Relaxed crystal structures

Ca3TlAs3 (Pnma), relaxed in r2SCAN:
{"group": "Pnma", "cell": {"a": 12.338, "b": 4.285, "c": 13.945}, "sites": [["Ca", "4c", 0.0594, 0.25, 0.1045], ["Ca", "4c", 0.2692, 0.25, 0.2859], ["Ca", "4c", 0.3435, 0.25, 0.0062], ["Tl", "4c", 0.0532, 0.25, 0.7004], ["As", "4c", 0.0535, 0.25, 0.3712], ["As", "4c", 0.1107, 0.25, 0.8915], ["As", "4c", 0.2622, 0.25, 0.6259]]}

Mg3InAs3 (C2221), relaxed in r2SCAN:
{"group": "C222_1", "cell": {"a": 6.257, "b": 18.207, "c": 6.197}, "sites": [["Mg", "4b", 0, 0.4219, 0.25], ["Mg", "4b", 0, 0.5937, 0.25], ["Mg", "4b", 0, 0.9192, 0.25], ["In", "4b", 0, 0.2421, 0.25], ["As", "4a", 0.7408, 0, 0], ["As", "8c", 0.2541, 0.166, -0.0175]]}

Mg3InSb3 (P63mc), relaxed in r2SCAN:
{"group": "P6_3mc", "cell": {"a": 4.574, "c": 22.543}, "sites": [["Mg", "2a", 0, 0, 0], ["Mg", "2b", "1/3", "2/3", 0.2037], ["Mg", "2b", "1/3", "2/3", 0.6119], ["In", "2b", "1/3", "2/3", 0.861], ["Sb", "2b", "1/3", "2/3", 0.0666], ["Sb", "2b", "1/3", "2/3", 0.4155], ["Sb", "2b", "1/3", "2/3", 0.7369]]}

Mg3InSb3 (C2221), relaxed in r2SCAN:
{"group": "C222_1", "cell": {"a": 6.695, "b": 19.704, "c": 6.624}, "sites": [["Mg", "4b", 0, 0.4219, 0.25], ["Mg", "4b", 0, 0.5894, 0.25], ["Mg", "4b", 0, 0.9156, 0.25], ["In", "4b", 0, 0.2468, 0.25], ["Sb", "4a", 0.7493, 0, 0], ["Sb", "8c", 0.2529, 0.1666, -0.0089]]}

Mg3InSb3 (P2/m), relaxed in r2SCAN:
{"group": "P2/m", "cell": {"a": 8.049, "b": 4.626, "c": 12.039, "beta": 102.02}, "sites": [["Mg", "2m", 0.6963, 0, 0.1022], ["Mg", "2n", 0.1976, 0.5, 0.0965], ["Mg", "2n", 0.6597, 0.5, 0.414], ["In", "2m", 0.1459, 0, 0.3964], ["Sb", "1a", 0, 0, 0], ["Sb", "1e", 0.5, 0.5, 0], ["Sb", "2m", 0.7938, 0, 0.3429], ["Sb", "2n", 0.3077, 0.5, 0.3337]]}

Sr3TlAs3 (Cm), relaxed in r2SCAN:
{"group": "Cm", "cell": {"a": 17.885, "b": 4.511, "c": 12.689, "beta": 124.21}, "sites": [["Sr", "2a", 0.644, 0, 0.0471], ["Sr", "2a", 0.3357, 0, 0.2994], ["Sr", "2a", 0.4399, 0, 0.6748], ["Sr", "2a", 0.4598, 0, 0.1456], ["Sr", "2a", 0.1895, 0, 0.467], ["Sr", "2a", 0.7235, 0, 0.8322], ["Tl", "2a", 0.9598, 0, -0.085], ["Tl", "2a", 0.0107, 0, 0.5552], ["As", "2a", 0.3467, 0, 0.8144], ["As", "2a", 0.568, 0, 0.4939], ["As", "2a", 0.098, 0, 0.1677], ["As", "2a", 0.8245, 0, 0.4689], ["As", "2a", 0.8366, 0, 0.1292], ["As", "2a", 0.0855, 0, 0.8264]]}

Mg3GaSb3 (P2/m), relaxed in r2SCAN:
{"group": "P2/m", "cell": {"a": 7.919, "b": 4.499, "c": 11.871, "beta": 101.24}, "sites": [["Mg", "2m", 0.6978, 0, 0.1065], ["Mg", "2n", 0.1961, 0.5, 0.1002], ["Mg", "2n", 0.6641, 0.5, 0.4089], ["Ga", "2m", 0.1645, 0, 0.4108], ["Sb", "1a", 0, 0, 0], ["Sb", "1e", 0.5, 0.5, 0], ["Sb", "2m", 0.8278, 0, 0.3486], ["Sb", "2n", 0.3056, 0.5, 0.3389]]}

Sr3GaSb3 (C2/m), relaxed in r2SCAN:
{"group": "C2/m", "cell": {"a": 6.84, "b": 20.639, "c": 6.805, "beta": 87.87}, "sites": [["Sr", "4i", 0.286, 0, 0.7066], ["Sr", "8j", 0.2769, 0.1756, 0.2587], ["Ga", "4g", 0, 0.0878, 0], ["Sb", "4i", 0.2132, 0, 0.2076], ["Sb", "8j", 0.2314, 0.1615, 0.7567]]}

Ba3InSb3 (C2/m), relaxed in BEEF-vdW:
{"group": "C2/m", "cell": {"a": 7.333, "b": 22.048, "c": 7.288, "beta": 87.62}, "sites": [["Ba", "4i", 0.2867, 0, 0.7045], ["Ba", "8j", 0.2792, 0.1765, 0.2587], ["In", "4g", 0, 0.0876, 0], ["Sb", "4i", 0.2166, 0, 0.2097], ["Sb", "8j", 0.234, 0.162, 0.754]]}

Sr3InAs3 (Cm), relaxed in r2SCAN:
{"group": "Cm", "cell": {"a": 17.703, "b": 4.485, "c": 12.69, "beta": 123.56}, "sites": [["Sr", "2a", 0.644, 0, 0.0471], ["Sr", "2a", 0.3341, 0, 0.3021], ["Sr", "2a", 0.4362, 0, 0.6772], ["Sr", "2a", 0.4583, 0, 0.1463], ["Sr", "2a", 0.1835, 0, 0.4588], ["Sr", "2a", 0.7251, 0, 0.8363], ["In", "2a", 0.964, 0, -0.08], ["In", "2a", 0.009, 0, 0.5607], ["As", "2a", 0.3557, 0, 0.8329], ["As", "2a", 0.5672, 0, 0.5054], ["As", "2a", 0.0959, 0, 0.1656], ["As", "2a", 0.8266, 0, 0.4756], ["As", "2a", 0.8368, 0, 0.1334], ["As", "2a", 0.082, 0, 0.825]]}

Ca3InAs3 (Cm), relaxed in BEEF-vdW:
{"group": "Cm", "cell": {"a": 17.208, "b": 4.334, "c": 12.156, "beta": 123.8}, "sites": [["Ca", "2a", 0.644, 0, 0.0471], ["Ca", "2a", 0.3316, 0, 0.2911], ["Ca", "2a", 0.4379, 0, 0.6699], ["Ca", "2a", 0.4612, 0, 0.1504], ["Ca", "2a", 0.1944, 0, 0.4652], ["Ca", "2a", 0.7209, 0, 0.8328], ["In", "2a", 0.9529, 0, 0.9073], ["In", "2a", 0.0116, 0, 0.548], ["As", "2a", 0.3356, 0, 0.7962], ["As", "2a", 0.5689, 0, 0.4799], ["As", "2a", 0.0957, 0, 0.1638], ["As", "2a", 0.8248, 0, 0.4643], ["As", "2a", 0.8346, 0, 0.1243], ["As", "2a", 0.0833, 0, 0.8227]]}

Ca3InAs3 (Pnma), relaxed in BEEF-vdW:
{"group": "Pnma", "cell": {"a": 12.464, "b": 4.309, "c": 14.005}, "sites": [["Ca", "4c", 0.0608, 0.25, 0.105], ["Ca", "4c", 0.2693, 0.25, 0.2878], ["Ca", "4c", 0.3454, 0.25, 0.0076], ["In", "4c", 0.0535, 0.25, 0.7006], ["As", "4c", 0.052, 0.25, 0.3678], ["As", "4c", 0.108, 0.25, 0.8899], ["As", "4c", 0.258, 0.25, 0.6271]]}

Ca3InSb3 (Cm), relaxed in BEEF-vdW:
{"group": "Cm", "cell": {"a": 18.206, "b": 4.617, "c": 12.923, "beta": 123.32}, "sites": [["Ca", "2a", 0.643, 0, 0.0505], ["Ca", "2a", 0.3434, 0, 0.3108], ["Ca", "2a", 0.4535, 0, 0.6977], ["Ca", "2a", 0.494, 0, 0.2102], ["Ca", "2a", 0.2138, 0, 0.5031], ["Ca", "2a", 0.7149, 0, 0.8278], ["In", "2a", 0.9317, 0, -0.0175], ["In", "2a", 0.024, 0, 0.5797], ["Sb", "2a", 0.3458, 0, 0.8182], ["Sb", "2a", 0.5815, 0, 0.5058], ["Sb", "2a", 0.1148, 0, 0.1959], ["Sb", "2a", 0.8334, 0, 0.4797], ["Sb", "2a", 0.8487, 0, 0.1395], ["Sb", "2a", 0.0982, 0, 0.8461]]}
